Relaxed structures: I4/mcm CoSn2(101) on F-43m SiC(110)

1 cell of CoSn2(101) on 2 of SiC(110), with [11-1] along [1-1-2]; the film is strained by +4.8% and −2.2% in the plane and −1.5% along its normal. The learned potential PET-MAD placed the film on the substrate, for up to three pairs of terminations. DFT then relaxed up to 6 Å on each side of the interface, with the rest of the substrate held and the rest of the film rigid, and the same atoms of each slab alone.

The interface (24 C, 6 Co, 24 Si and 12 Sn atoms), relaxed in r2SCAN+rVV10:
66
Lattice="3.0762 4.3503 0 -3.0762 4.3503 0 0 0 43.2" pbc="T T F"
C -0.002 1.129 7.021
C -0.002 5.479 7.021
Si -1.542 6.303 7.258
Si 1.534 6.303 7.258
Si -0.001 0.003 8.49
C -1.54 3.291 8.528
C 1.536 3.291 8.528
Si -0.001 4.353 8.49
C -0.002 1.085 10.072
Si 1.537 2.173 10.098
C -0.002 5.435 10.072
Si 1.537 6.523 10.098
Si -0.001 0.003 11.613
C -1.54 3.267 11.617
C 1.536 3.267 11.617
Si -0.001 4.353 11.613
C 0 1.088 13.151
Si -1.538 2.175 13.151
Si 1.538 2.175 13.151
C 0 5.438 13.151
Si 0 0 14.689
C -1.538 3.263 14.689
C 1.538 3.263 14.689
Si 0 4.35 14.689
C 0 1.088 16.227
Si -1.538 2.175 16.227
Si 1.538 2.175 16.227
C 0 5.438 16.227
Si 0 0 17.765
C -1.538 3.263 17.765
C 1.538 3.263 17.765
Si 0 4.35 17.765
C 0.001 1.091 19.301
C 0.002 5.435 19.305
Si -1.535 6.525 19.308
Si 1.537 6.525 19.3
Si -0.001 0.001 20.834
C -1.542 3.264 20.834
Si 0.004 4.34 20.843
C 1.545 3.26 20.851
C 0.003 1.122 22.358
C -0.002 5.429 22.383
Si -1.526 6.518 22.404
Si 1.533 6.525 22.369
C 1.562 3.306 23.849
Si -3.068 4.341 23.838
C -1.561 3.26 23.892
Si 0.004 4.269 23.904
Sn 0.609 6.358 25.559
Co 1.633 3.747 25.788
Sn 0.552 1.314 26.169
Sn -0.463 3.953 27.492
Co 1.624 5.721 27.856
Sn -0.425 7.523 28.229
Sn 0.573 1.494 29.544
Co -1.46 3.249 29.898
Sn 0.568 5.025 30.212
Sn -0.426 7.718 31.599
Co -1.458 5.098 31.902
Sn -0.437 2.53 32.29
Sn 0.566 5.218 33.561
Co 1.626 2.599 33.872
Sn -2.419 4.421 34.343
Co 1.564 4.511 35.735
Sn -0.242 2.636 35.79
Sn -0.158 6.534 36.306

The strained slab of I4/mcm CoSn2(101) alone (6 Co and 12 Sn atoms), relaxed in r2SCAN+rVV10:
18
Lattice="3.0762 4.3503 0 -3.0762 4.3503 0 0 0 24" pbc="T T F"
Sn 0.345 6.141 6.565
Sn 0.404 1.306 7.078
Co 1.671 3.793 7.105
Sn -0.468 3.904 8.511
Co 1.615 5.746 9.013
Sn -0.4 7.481 9.294
Sn 0.598 1.47 10.606
Co -1.452 3.237 10.975
Sn 0.572 4.984 11.285
Sn -0.409 7.69 12.676
Co -1.441 5.07 12.978
Sn -0.42 2.502 13.366
Sn 0.583 5.19 14.637
Co 1.643 2.571 14.948
Sn -2.401 4.393 15.419
Co 1.581 4.482 16.811
Sn -0.225 2.607 16.867
Sn -0.141 6.506 17.382
